Relaxed surfaces of MgBi2O6 (I4/m)

Miller indices refer to the conventional cell with roughly a = 10.8 Å, c = 9.8 Å. A slab's termination, or an adsorbate's site, needn't be the most stable one. Unless it was free, the lattice is the bulk crystal's, which may come from another functional.

A (110) slab with O2 beyond the crystal's formula (Bi32Mg16O98, net moment 4 μB), relaxed in r2SCAN:
146
Lattice="9.0771 0 0 -1.364 16.4342 0 0 0 35.3883" pbc="T T F"
O 5.566 4 9.921
O 4.376 3.824 9.955
O 4.626 1.014 10.425
O 1.441 6.999 10.362
O -0.539 9.462 10.353
O 6.818 12.106 10.365
O 5.269 14.89 10.375
Bi 1.592 5.042 11.218
Bi -0.095 7.844 11.386
Mg 7.19 10.431 11.459
Bi 5.547 13.117 11.468
Bi 3.799 15.857 11.474
Mg 3.344 1.863 11.74
O -0.203 5.784 12.1
O 1.661 2.81 12.166
O 7.101 8.437 12.261
O 5.381 11.154 12.325
O 3.684 13.858 12.254
O 3.349 0.019 12.451
O 7.719 2.968 12.769
O 5.902 5.697 12.759
O 4.155 8.452 12.816
O 0.384 0.155 12.872
O 4.591 2.877 12.894
O 2.795 5.643 12.861
O 2.418 11.189 12.889
O 0.698 13.888 12.93
O 6.361 0.173 12.971
O 1.04 8.413 13.016
O -0.701 11.111 12.986
O 6.668 13.886 13.015
Bi 0.399 2.134 13.638
Mg 7.715 4.925 13.598
Bi 5.886 7.606 13.702
Bi 4.145 10.339 13.771
Mg 2.447 13.09 13.781
Bi 4.393 4.743 13.932
Bi 0.682 15.774 13.896
Bi 6.232 2.038 14.008
Mg 2.64 7.453 13.97
Bi 0.926 10.221 14.073
Bi -0.818 12.93 14.059
Mg 6.549 15.703 14.051
O 0.245 3.997 14.654
O 7.529 6.693 14.697
O 1.975 1.246 14.807
O 5.759 9.428 14.804
O 4.024 12.204 14.79
O 7.946 1.223 14.881
O 6.134 3.942 14.859
O 4.384 6.626 14.865
O 2.645 9.375 14.945
O 2.32 14.874 14.865
O 0.872 12.096 15.011
O -0.849 14.819 15.012
O 4.914 1.198 15.403
O 3.145 3.913 15.386
O 1.399 6.648 15.395
O -0.387 9.37 15.447
O 6.941 12.098 15.427
O 5.275 14.897 15.422
Mg 3.171 2.018 16.278
Bi 1.384 4.706 16.268
Bi -0.386 7.424 16.266
Mg 6.938 10.173 16.27
Bi 5.226 12.951 16.313
Bi 3.547 15.721 16.326
O -0.288 5.554 17.243
O 3.278 0.181 17.301
O 1.522 2.873 17.289
O 7.048 8.292 17.272
O 5.316 11.091 17.304
O 3.621 13.86 17.323
O 4.144 2.663 18.145
O 2.335 5.344 18.099
O 0.578 8.036 18.087
O 7.948 10.791 18.065
O 6.254 13.56 18.084
O 4.522 16.359 18.116
Bi 4.242 0.793 19.123
Bi 2.473 3.511 19.121
Mg 0.685 6.199 19.11
Bi 8.022 8.93 19.063
Bi 6.343 11.7 19.076
Mg 4.632 14.479 19.118
O 2.88 15.281 19.941
O 2.457 1.569 19.993
O 0.712 4.304 20.002
O 8.02 7.02 19.985
O 6.295 9.755 19.966
O 4.628 12.553 19.962
O 3.342 9.832 20.376
O 1.62 12.556 20.377
O -0.153 15.276 20.443
O 8.549 1.592 20.523
O 6.799 4.275 20.529
O 4.987 6.994 20.507
O 0.172 9.777 20.523
O 1.882 6.971 20.581
O 7.545 12.447 20.599
O 5.81 15.223 20.584
O 5.405 1.524 20.691
O 3.611 4.22 20.734
Mg 5.021 8.948 21.337
Bi 3.311 11.721 21.329
Bi 1.567 14.43 21.316
Mg 1.217 0.764 21.418
Bi 6.702 6.179 21.38
Bi 8.54 3.474 21.456
Bi 1.81 8.878 21.493
Mg 0.045 11.562 21.608
Bi 7.425 14.313 21.617
Bi 7.048 0.611 21.686
Bi 3.458 6.083 21.75
Mg 5.219 3.292 21.79
O 6.573 8.044 22.417
O 4.901 10.766 22.374
O 3.193 13.541 22.402
O 1.453 16.238 22.372
O 1.061 2.574 22.527
O 8.342 5.34 22.494
O 3.472 8.062 22.517
O 1.795 10.763 22.458
O 0.075 13.462 22.499
O 7.032 2.52 22.629
O 5.214 5.249 22.619
O 7.414 16.2 22.572
O 0.508 8.198 22.937
O 7.886 10.793 23.134
O 6.189 13.497 23.063
O 4.469 16.214 23.127
O 2.195 5.407 23.222
O 4.059 2.434 23.288
Mg 0.513 6.354 23.648
Bi 7.771 8.795 23.914
Bi 6.023 11.534 23.921
Mg 4.38 14.221 23.929
Bi 3.951 0.373 24.002
Bi 2.264 3.175 24.171
O 2.415 1.218 25.026
O 8.308 7.203 24.964
O 6.3 9.761 25.013
O 4.751 12.546 25.023
O 3.031 15.189 25.035
O 8.557 4.393 25.433
O 7.367 4.217 25.468

A (110) slab with Bi4MgO4 beyond the crystal's formula (Bi34Mg16O94, net moment 2 μB), relaxed in r2SCAN:
144
Lattice="9.0771 0 0 -1.364 16.4342 0 0 0 32.5863" pbc="T T F"
Bi 1.066 7.408 7.648
O 8.145 7.911 8.094
O 1.449 5.649 8.67
O 4.272 2.924 8.913
O -0.655 10.864 9.095
O 1.247 8.259 9.538
Bi 4.405 0.979 9.898
Bi 2.624 3.762 9.932
Bi -0.713 9 9.901
Bi 6.634 11.772 9.851
Mg 0.79 6.283 10.418
O 6.472 9.806 10.649
O 2.604 1.702 10.73
O 4.606 12.472 10.835
O 2.804 15.331 10.85
O 8.136 7.103 10.884
O 0.791 4.363 10.964
Mg 4.368 14.313 11.318
O 3.388 9.767 11.383
O 1.613 12.579 11.431
O -0.131 15.363 11.401
O 8.645 1.675 11.453
O 6.921 4.396 11.456
O 5.155 7.097 11.465
O 5.937 15.352 11.501
O 5.553 1.614 11.565
O 3.773 4.397 11.601
O 7.626 12.575 11.554
O 0.234 9.715 11.694
O 2.028 6.929 11.77
Mg 1.383 0.907 12.196
Mg 5.231 9.062 12.172
Bi 3.359 11.672 12.248
Bi 6.893 6.309 12.342
Bi 1.577 14.52 12.291
Bi 8.637 3.577 12.399
Bi 7.151 0.747 12.649
Mg 5.36 3.425 12.602
Bi 1.898 8.858 12.629
Mg 0.114 11.596 12.579
Bi 7.507 14.39 12.632
Bi 3.703 6.163 12.756
O 3.441 13.732 13.106
O 6.779 8.177 13.304
O 5.04 10.843 13.252
O 1.505 16.381 13.312
O 1.193 2.648 13.364
O 8.543 5.45 13.387
O 1.92 10.808 13.507
O 0.153 13.577 13.532
O 7.124 2.626 13.567
O 5.432 5.328 13.579
O 3.643 8.099 13.566
O 7.452 16.28 13.556
O 7.971 10.854 14.039
O 6.17 13.558 13.984
O 4.452 16.297 14
O 4.12 2.612 14.056
O 0.657 8.088 14.124
O 2.406 5.335 14.172
Bi 6.151 11.593 14.838
Mg 4.424 14.362 14.836
Bi 4.049 0.657 14.881
Bi 2.336 3.39 14.945
Mg 0.613 6.148 14.917
Bi 7.94 8.885 14.883
O 7.98 6.993 15.84
O 6.226 9.721 15.799
O 4.478 12.485 15.767
O 2.756 15.216 15.822
O 2.387 1.499 15.87
O 0.663 4.236 15.899
O -0.267 9.441 16.747
O 7.05 12.198 16.687
O 5.326 14.935 16.716
O 4.957 1.218 16.764
O 3.235 3.949 16.82
O 1.487 6.714 16.787
Bi 5.377 13.044 17.641
Bi 1.562 4.841 17.749
Bi -0.227 7.549 17.703
Mg 7.1 10.287 17.67
Bi 3.664 15.777 17.706
Mg 3.29 2.072 17.751
O 5.307 11.1 18.414
O -0.258 5.58 18.548
O 7.057 8.346 18.463
O 3.593 13.822 18.53
O 3.261 0.137 18.586
O 1.543 2.876 18.602
O 0.261 0.154 19.03
O 4.07 8.335 19.02
O 2.281 11.106 19.007
O 0.589 13.808 19.019
O 7.56 2.857 19.054
O 5.793 5.626 19.079
O -0.83 10.984 19.2
O 6.52 13.786 19.222
O 6.208 0.053 19.275
O 2.674 5.591 19.334
O 0.934 8.257 19.283
O 4.272 2.702 19.48
Bi 4.01 10.271 19.83
Bi 0.562 15.687 19.937
Bi 0.206 2.044 19.954
Mg 7.599 4.838 20.007
Bi 5.815 7.576 19.958
Mg 2.353 13.009 19.984
Bi 0.82 10.125 20.244
Bi -0.924 12.857 20.187
Bi 6.136 1.914 20.295
Bi 4.354 4.762 20.338
Mg 2.482 7.372 20.414
Mg 6.33 15.528 20.39
O 5.685 9.505 20.816
O 7.48 6.719 20.892
O 0.087 3.859 21.032
O 3.94 12.038 20.986
O 2.16 14.82 21.021
O 1.776 1.082 21.085
O 2.558 9.337 21.122
O 0.792 12.038 21.131
O -0.932 14.76 21.133
O 7.844 1.071 21.185
O 6.1 3.855 21.156
O 4.325 6.668 21.203
Mg 3.345 2.121 21.268
O 6.922 12.071 21.622
O 4.909 1.103 21.737
O -0.423 9.331 21.702
O 3.107 3.962 21.751
O 1.241 6.628 21.937
O 5.109 14.732 21.857
Mg 6.923 10.151 22.169
Bi 1.079 4.662 22.736
Bi 8.427 7.434 22.685
Bi 5.089 12.672 22.654
Bi 3.308 15.455 22.688
O 6.466 8.176 23.048
O 8.368 5.57 23.491
O 3.441 13.51 23.673
O 6.264 10.785 23.916
O -0.432 8.524 24.492
Bi 6.647 9.026 24.938

A (110) slab with Bi4MgO2 beyond the crystal's formula (Bi34Mg16O92), relaxed in r2SCAN:
142
Lattice="9.0771 0 0 -1.364 16.4342 0 0 0 32.5863" pbc="T T F"
O 6.646 7.727 8.588
O 8.587 5.422 8.733
O 4.2 2.477 9.023
O 7.655 10.635 9.024
Bi 6.655 5.651 9.123
Bi 2.406 3.228 9.768
Bi 4.24 0.544 9.894
Bi 7.5 8.891 10.011
Bi 6.012 11.757 9.977
Mg 0.302 5.851 10.417
O 2.421 1.344 10.767
O 7.681 6.852 10.953
O 5.9 9.804 10.955
O 0.689 4.135 11.197
O 2.655 15.068 11.221
O 3.595 4.141 11.299
O 1.749 6.845 11.253
O 4.283 12.386 11.251
O 6.718 4.321 11.416
O -0.112 9.487 11.404
O 3.03 9.626 11.431
O 5.384 1.383 11.459
O 8.441 1.491 11.479
O 4.926 6.875 11.458
O 1.291 12.369 11.534
O 7.312 12.45 11.472
O -0.381 15.173 11.473
O 5.688 15.161 11.464
Mg 4.163 14.162 12.083
Mg 1.148 0.697 12.275
Mg 5.071 3.18 12.442
Bi 3.29 5.864 12.435
Mg 4.768 8.829 12.38
Bi 1.251 14.292 12.447
Bi 8.417 3.372 12.468
Bi 1.494 8.593 12.474
Mg -0.287 11.383 12.479
Bi 2.943 11.448 12.479
Bi 6.912 0.554 12.612
Bi 7.205 14.217 12.638
Bi 6.528 6.086 12.651
O 3.187 7.735 13.402
O 0.852 2.359 13.539
O 6.798 2.451 13.5
O 4.942 5.025 13.504
O 6.341 7.967 13.513
O 1.37 10.461 13.481
O 2.918 13.389 13.525
O 1.115 16.12 13.532
O 8.142 5.157 13.622
O 4.49 10.528 13.597
O -0.253 13.316 13.585
O 7.153 16.087 13.601
O 5.667 13.373 13.803
O 4.123 15.951 13.817
O 3.817 2.363 13.862
O 1.979 5.096 13.871
O 0.193 7.765 13.861
O 7.532 10.636 13.88
Bi 3.854 0.486 14.871
Bi 2.156 3.253 14.895
Mg 0.388 5.981 14.946
Bi 7.707 8.773 14.922
Bi 5.846 11.459 14.903
Mg 4.119 14.181 15.038
O 2.372 1.478 16.008
O 7.906 6.962 16.021
O 6.153 9.685 16.025
O 0.67 4.193 16.063
O 4.362 12.413 16.06
O 2.648 15.199 16.07
O 5.065 1.235 16.516
O 3.352 4.021 16.526
O 7.043 12.241 16.524
O 1.561 6.749 16.561
O -0.193 9.472 16.565
O 5.341 14.956 16.578
Mg 3.594 2.254 17.548
Mg 7.325 10.453 17.64
Bi 1.867 4.975 17.683
Bi 0.006 7.661 17.664
Bi 5.557 13.181 17.691
Bi 3.859 15.948 17.716
O 0.181 5.798 18.706
O 7.52 8.669 18.725
O 5.734 11.338 18.715
O 3.896 14.072 18.724
O 3.59 0.483 18.769
O 2.046 3.061 18.783
O 0.56 0.347 18.985
O 7.966 3.118 19.002
O 3.223 5.906 18.989
O -0.429 11.277 18.964
O 6.862 14.075 19.047
O 6.599 0.314 19.055
O 4.795 3.045 19.062
O 6.343 5.974 19.105
O 1.372 8.467 19.074
O 2.771 11.409 19.082
O 0.915 13.983 19.086
O 4.526 8.7 19.184
Bi 0.508 2.217 19.949
Bi 1.185 10.348 19.935
Bi 0.801 15.881 19.974
Bi 6.462 2.142 20.139
Bi 4.77 4.986 20.108
Mg 8 5.051 20.107
Bi 6.219 7.841 20.113
Bi -0.704 13.062 20.119
Mg 2.642 13.254 20.144
Mg 2.945 7.605 20.206
Bi 4.423 10.57 20.151
Mg 6.565 15.737 20.311
Mg 3.55 2.272 20.503
O 2.025 1.274 21.122
O 8.094 1.261 21.114
O 0.401 3.984 21.114
O 6.422 4.065 21.052
O 2.787 9.559 21.129
O -0.728 14.944 21.107
O 2.329 15.051 21.127
O 4.683 6.809 21.155
O 7.825 6.948 21.182
O 0.995 12.113 21.171
O 3.43 4.048 21.335
O 5.964 9.589 21.333
O 4.118 12.294 21.287
O 5.058 1.366 21.365
O 7.024 12.299 21.389
O 1.813 6.63 21.632
O 0.032 9.582 21.633
O 5.292 15.09 21.82
Mg 7.411 10.583 22.169
Bi 1.701 4.678 22.61
Bi 0.213 7.544 22.576
Bi 3.473 15.89 22.693
Bi 5.308 13.206 22.818
Bi 1.058 10.783 23.464
O 0.058 5.799 23.562
O 3.513 13.957 23.564
O -0.874 11.012 23.853
O 1.067 8.707 23.998

A (110) slab with Bi4O4 beyond the crystal's formula (Bi36Mg16O100), relaxed in r2SCAN:
152
Lattice="9.0771 0 0 -1.364 16.4342 0 0 0 32.5863" pbc="T T F"
Bi 1.46 4.67 7.21
Bi -0.531 7.674 7.24
O -0.205 5.732 7.953
O 1.27 2.963 8.282
O 6.936 8.179 8.375
O 2.342 5.389 8.949
O 0.521 8.208 8.96
O 4.154 2.861 9.082
O 7.889 10.876 9.095
O 5.784 13.391 9.066
Bi 4.319 0.875 9.846
Bi 2.439 3.493 9.985
Mg 0.708 6.28 9.975
Bi 7.925 8.992 10.057
Bi 6.361 11.806 10.114
Mg 4.558 14.204 10.448
O 2.509 1.511 10.775
O 2.874 15.142 10.823
O 0.716 4.362 10.865
O 8.07 7.063 10.917
O 6.182 9.836 10.92
O 4.561 12.366 11.123
O 8.557 1.596 11.395
O 6.818 4.348 11.372
O 5.055 7.083 11.431
O -0.143 15.27 11.426
O 5.463 1.519 11.495
O 1.902 6.987 11.471
O 3.258 9.785 11.498
O 1.592 12.477 11.485
O 5.837 15.229 11.548
O 3.618 4.259 11.559
O 0.11 9.734 11.558
O 7.562 12.527 11.613
Mg 1.267 0.784 12.243
Bi 8.529 3.511 12.292
Bi 6.764 6.232 12.332
Bi 1.609 14.439 12.288
Mg 4.998 8.971 12.387
Mg 5.257 3.343 12.528
Bi 3.236 11.638 12.521
Bi 7.039 0.653 12.594
Bi 3.518 6.085 12.563
Bi 1.723 8.788 12.564
Mg 0.026 11.565 12.626
Bi 7.459 14.358 12.675
O 1.095 2.604 13.278
O 1.471 16.293 13.312
O 8.382 5.333 13.376
O 6.621 8.079 13.367
O 3.182 13.543 13.443
O 7.018 2.556 13.471
O 5.245 5.254 13.462
O 3.432 7.951 13.514
O 4.85 10.728 13.514
O 0.091 13.515 13.528
O 7.395 16.272 13.524
O 1.683 10.658 13.574
O 4.032 2.538 13.972
O 2.234 5.278 14.002
O 0.452 7.973 13.991
O 7.833 10.77 14.013
O 6.122 13.504 14.039
O 4.399 16.234 14.012
Bi 2.264 3.347 14.844
Bi 4.003 0.606 14.873
Mg 0.489 6.077 14.857
Bi 7.825 8.828 14.904
Bi 6.11 11.58 14.943
Mg 4.388 14.322 14.898
O 2.339 1.482 15.835
O 0.62 4.212 15.859
O 7.936 6.979 15.909
O 6.215 9.715 15.931
O 4.481 12.475 15.926
O 2.753 15.2 15.896
O 4.96 1.234 16.691
O 3.232 3.96 16.66
O 1.498 6.72 16.656
O -0.223 9.455 16.678
O 7.093 12.222 16.728
O 5.374 14.952 16.752
Bi 1.603 4.855 17.643
Mg 3.325 2.112 17.688
Bi -0.112 7.606 17.682
Mg 7.224 10.357 17.729
Bi 5.449 13.087 17.742
Bi 3.71 15.828 17.713
O 1.591 2.93 18.547
O 3.314 0.2 18.574
O -0.12 5.664 18.574
O 7.261 8.461 18.595
O 5.479 11.157 18.584
O 3.681 13.896 18.614
O 6.03 5.776 19.012
O 0.318 0.162 19.062
O 4.532 2.891 19.143
O 7.622 2.919 19.058
O 2.863 5.707 19.072
O 4.281 8.483 19.072
O 2.468 11.18 19.125
O 0.695 13.878 19.115
O 1.092 8.355 19.22
O -0.669 11.101 19.21
O 6.242 0.141 19.274
O 6.618 13.83 19.308
Bi 0.254 2.076 19.911
Mg 7.687 4.869 19.96
Bi 5.99 7.646 20.022
Bi 4.195 10.35 20.023
Bi 0.674 15.782 19.992
Bi 4.478 4.796 20.066
Mg 2.456 13.091 20.058
Mg 2.716 7.463 20.199
Bi 6.104 1.995 20.298
Bi 0.949 10.202 20.255
Bi -0.816 12.923 20.294
Mg 6.446 15.651 20.343
O 1.876 1.205 21.038
O 0.151 3.908 20.973
O 7.603 6.7 21.028
O 4.095 12.175 21.027
O 6.121 3.957 21.101
O 4.455 6.649 21.088
O 5.811 9.447 21.115
O 2.25 14.915 21.091
O 7.856 1.164 21.161
O 2.658 9.351 21.155
O 0.895 12.086 21.214
O -0.844 14.839 21.191
O 3.152 4.068 21.463
O 1.531 6.598 21.666
O -0.357 9.371 21.669
O 6.997 12.072 21.722
O 4.839 1.292 21.763
O 5.204 14.923 21.811
Mg 3.155 2.231 22.138
Bi 1.352 4.629 22.472
Bi -0.212 7.442 22.529
Mg 7.005 10.154 22.612
Bi 5.274 12.941 22.602
Bi 3.394 15.559 22.74
O 1.929 3.043 23.52
O -0.176 5.558 23.491
O 3.559 13.574 23.504
O 7.193 8.226 23.627
O 5.371 11.045 23.637
O 0.777 8.256 24.212
O 6.443 13.471 24.304
O 7.918 10.702 24.633
Bi 8.244 8.76 25.346
Bi 6.253 11.764 25.377
